Relaxed point defects in AlCu8Fe3Ni4S16 (P-4)

Each is one defect in a periodic cell, named by the atoms that it adds and removes. Nearby atoms may have rearranged, and its site needn't be the most stable one. Unless it was free, the lattice is the bulk crystal's, which may come from another functional.

One Cu vacancy (Al8Cu63Fe24Ni32S128, net moment 0.8 μB), relaxed in r2SCAN:
255
Lattice="0 10.4125 0 10.4125 0 0 0 0 -41.4036" pbc="T T T"
Al 5.206 0.001 -41.399
Cu 2.603 2.604 -41.398
Cu 7.81 2.603 -41.398
Al 5.206 5.206 -41.399
Al 10.411 5.208 -41.396
Cu 2.602 7.808 -41.397
Cu 7.811 7.811 -41.397
Al 0.001 10.411 -41.396
S 1.298 1.3 -40.078
S 6.502 1.303 -40.079
S 3.911 3.904 -40.079
S 9.114 3.906 -40.078
S 1.293 6.511 -40.076
S 6.503 6.509 -40.081
S 3.91 9.11 -40.081
S 9.12 9.108 -40.076
Cu 7.811 0 -38.776
Cu 0 2.603 -38.757
Cu 5.206 2.603 -38.754
Cu 2.602 5.206 -38.776
Cu 7.808 5.209 -38.772
Cu 5.206 7.809 -38.759
Cu 2.604 10.41 -38.772
Cu 0 7.809 -38.743
S 3.906 1.289 -37.433
S 9.115 1.288 -37.436
S 1.297 3.918 -37.436
S 6.507 3.917 -37.433
S 3.909 6.491 -37.438
S 9.096 6.505 -37.426
S 1.317 9.113 -37.426
S 6.503 9.127 -37.438
Ni 2.604 2.606 -36.231
Ni 7.809 2.6 -36.231
Fe 10.402 5.208 -36.152
Ni 2.612 7.791 -36.216
Ni 7.8 7.828 -36.216
Fe 0.011 10.411 -36.152
Fe 5.206 5.207 -36.142
Fe 5.206 10.411 -36.142
S 1.327 1.348 -34.909
S 6.509 1.369 -34.904
S 3.903 3.837 -34.904
S 9.085 3.858 -34.909
S 1.295 6.564 -34.904
S 6.495 6.583 -34.898
S 3.918 9.036 -34.898
S 9.118 9.055 -34.904
Cu 7.85 0.038 -33.639
Ni 0 2.603 -33.648
Ni 5.206 2.603 -33.589
Cu 2.563 5.168 -33.639
Cu 7.783 5.215 -33.619
Ni 0 7.809 -33.597
Cu 2.629 10.404 -33.619
Ni 5.206 7.809 -33.544
S 3.9 6.474 -32.362
S 9.14 6.512 -32.354
S 1.272 9.107 -32.354
S 6.512 9.144 -32.362
S 3.928 1.323 -32.328
S 9.167 1.335 -32.346
S 1.245 3.871 -32.346
S 6.485 3.883 -32.328
Cu 2.624 7.823 -31.064
Cu 7.789 7.796 -31.064
Fe 0.018 0.015 -31.031
Fe 5.219 0.006 -31.037
Cu 2.576 2.605 -31.011
Cu 7.836 2.601 -31.011
Fe 5.193 5.201 -31.037
Fe 10.395 5.191 -31.031
S 1.297 1.265 -29.758
S 9.115 3.941 -29.758
S 1.326 6.485 -29.769
S 9.087 9.134 -29.769
S 6.554 1.244 -29.716
S 3.859 3.962 -29.716
S 6.52 6.47 -29.735
S 3.892 9.149 -29.735
Ni 2.55 0.015 -28.512
Cu 5.206 2.603 -28.489
Ni 7.863 5.191 -28.512
Cu 0 7.809 -28.492
Cu 5.206 7.809 -28.47
Ni 7.893 0.008 -28.426
Ni 2.519 5.198 -28.426
S 3.842 1.293 -27.211
S 9.112 1.329 -27.187
S 1.3 3.877 -27.187
S 6.571 3.913 -27.211
S 3.84 6.511 -27.201
S 9.052 6.53 -27.182
S 1.36 9.089 -27.182
S 6.573 9.108 -27.201
Fe 0.006 0.027 -25.969
Fe 5.226 0.021 -25.956
Fe 5.187 5.186 -25.956
Fe 10.407 5.179 -25.969
Ni 2.55 2.598 -25.93
Ni 7.863 2.608 -25.93
Ni 2.603 7.798 -25.86
Ni 7.81 7.821 -25.86
S 1.306 1.299 -24.653
S 6.521 1.347 -24.689
S 3.891 3.859 -24.689
S 9.106 3.907 -24.653
S 1.277 6.493 -24.671
S 6.481 6.497 -24.68
S 3.931 9.121 -24.68
S 9.136 9.125 -24.671
Cu 7.803 0.009 -23.367
Cu 2.609 5.198 -23.367
Cu 0 2.603 -23.33
Cu 5.206 2.603 -23.333
Cu 7.798 5.222 -23.344
Cu 0 7.809 -23.337
Cu 5.206 7.809 -23.336
Cu 2.615 10.397 -23.344
S 3.907 1.295 -22.028
S 9.107 1.296 -22.029
S 1.306 3.911 -22.029
S 6.506 3.911 -22.028
S 3.902 6.498 -22.034
S 9.114 6.505 -22.025
S 1.299 9.114 -22.025
S 6.51 9.12 -22.034
Al 5.209 -0.001 -20.71
Al 10.408 0 -20.71
Cu 2.603 2.602 -20.71
Cu 7.809 2.604 -20.71
Al 0.004 5.206 -20.71
Al 5.203 5.207 -20.71
Cu 2.605 7.807 -20.713
Cu 7.808 7.812 -20.713
S 1.295 1.302 -19.392
S 6.503 1.304 -19.39
S 3.91 3.903 -19.39
S 9.118 3.905 -19.392
S 1.298 6.51 -19.39
S 6.502 6.509 -19.393
S 3.911 9.109 -19.393
S 9.115 9.108 -19.39
Cu 2.603 0 -18.088
Cu 7.809 0 -18.085
Cu 0 2.603 -18.066
Cu 5.206 2.603 -18.065
Cu 2.603 5.206 -18.085
Cu 7.809 5.207 -18.088
Cu 0 7.809 -18.064
Cu 5.206 7.809 -18.066
S 3.902 1.29 -16.747
S 9.109 1.291 -16.746
S 1.304 3.915 -16.746
S 6.51 3.917 -16.747
S 3.905 6.495 -16.746
S 9.111 6.495 -16.746
S 1.302 9.124 -16.746
S 6.507 9.123 -16.746
Fe 5.205 0.001 -15.459
Fe 10.411 0 -15.459
Ni 2.604 2.602 -15.536
Ni 7.809 2.604 -15.536
Fe 0.001 5.206 -15.459
Fe 5.208 5.206 -15.459
Ni 2.603 7.809 -15.539
Ni 7.81 7.81 -15.539
S 1.298 1.369 -14.216
S 6.504 1.369 -14.216
S 3.908 3.838 -14.216
S 9.115 3.838 -14.216
S 1.299 6.575 -14.216
S 6.506 6.576 -14.216
S 3.907 9.043 -14.216
S 9.113 9.044 -14.216
Cu 2.602 -0.001 -12.955
Cu 7.809 0 -12.955
Cu 2.603 5.206 -12.955
Cu 7.81 5.207 -12.955
Ni 0 2.603 -12.894
Ni 5.206 2.603 -12.893
Ni 0 7.809 -12.895
Ni 5.206 7.809 -12.894
S 3.922 1.302 -11.66
S 9.128 1.302 -11.659
S 1.284 3.904 -11.659
S 6.491 3.905 -11.66
S 3.922 6.508 -11.66
S 9.129 6.509 -11.66
S 1.283 9.11 -11.66
S 6.49 9.11 -11.66
Fe 0 0 -10.352
Fe 5.206 0 -10.352
Cu 2.603 2.603 -10.352
Cu 7.809 2.603 -10.352
Fe 0 5.206 -10.352
Fe 5.206 5.206 -10.352
Cu 2.603 7.809 -10.352
Cu 7.81 7.809 -10.352
S 1.302 1.284 -9.045
S 6.508 1.284 -9.045
S 3.904 3.922 -9.045
S 9.11 3.922 -9.045
S 1.302 6.49 -9.044
S 6.508 6.491 -9.045
S 3.904 9.128 -9.045
S 9.111 9.128 -9.044
Ni 2.603 0 -7.81
Ni 7.81 0 -7.81
Ni 2.603 5.206 -7.81
Ni 7.809 5.206 -7.81
Cu 0 2.603 -7.749
Cu 5.206 2.603 -7.749
Cu 0 7.809 -7.749
Cu 5.206 7.809 -7.749
S 3.837 1.299 -6.488
S 9.044 1.299 -6.488
S 1.369 3.907 -6.488
S 6.575 3.908 -6.488
S 3.837 6.505 -6.488
S 9.044 6.505 -6.488
S 1.369 9.114 -6.488
S 6.575 9.114 -6.488
Fe 0 0 -5.245
Fe 5.206 0 -5.245
Ni 2.603 2.603 -5.166
Ni 7.809 2.603 -5.166
Fe 0 5.206 -5.245
Fe 5.206 5.206 -5.245
Ni 2.603 7.809 -5.166
Ni 7.809 7.81 -5.166
S 1.289 1.303 -3.958
S 6.496 1.302 -3.958
S 3.916 3.904 -3.958
S 9.123 3.903 -3.958
S 1.289 6.509 -3.958
S 6.496 6.509 -3.958
S 3.917 9.11 -3.958
S 9.123 9.11 -3.958
Cu 2.603 0 -2.639
Cu 7.81 0 -2.638
Cu 0 2.603 -2.616
Cu 5.206 2.603 -2.618
Cu 2.602 5.206 -2.638
Cu 7.809 5.206 -2.639
Cu 0 7.809 -2.618
Cu 5.206 7.809 -2.617
S 3.903 1.296 -1.313
S 9.111 1.295 -1.311
S 1.301 3.912 -1.311
S 6.51 3.91 -1.313
S 3.903 6.502 -1.313
S 9.11 6.503 -1.313
S 1.303 9.116 -1.313
S 6.509 9.117 -1.313
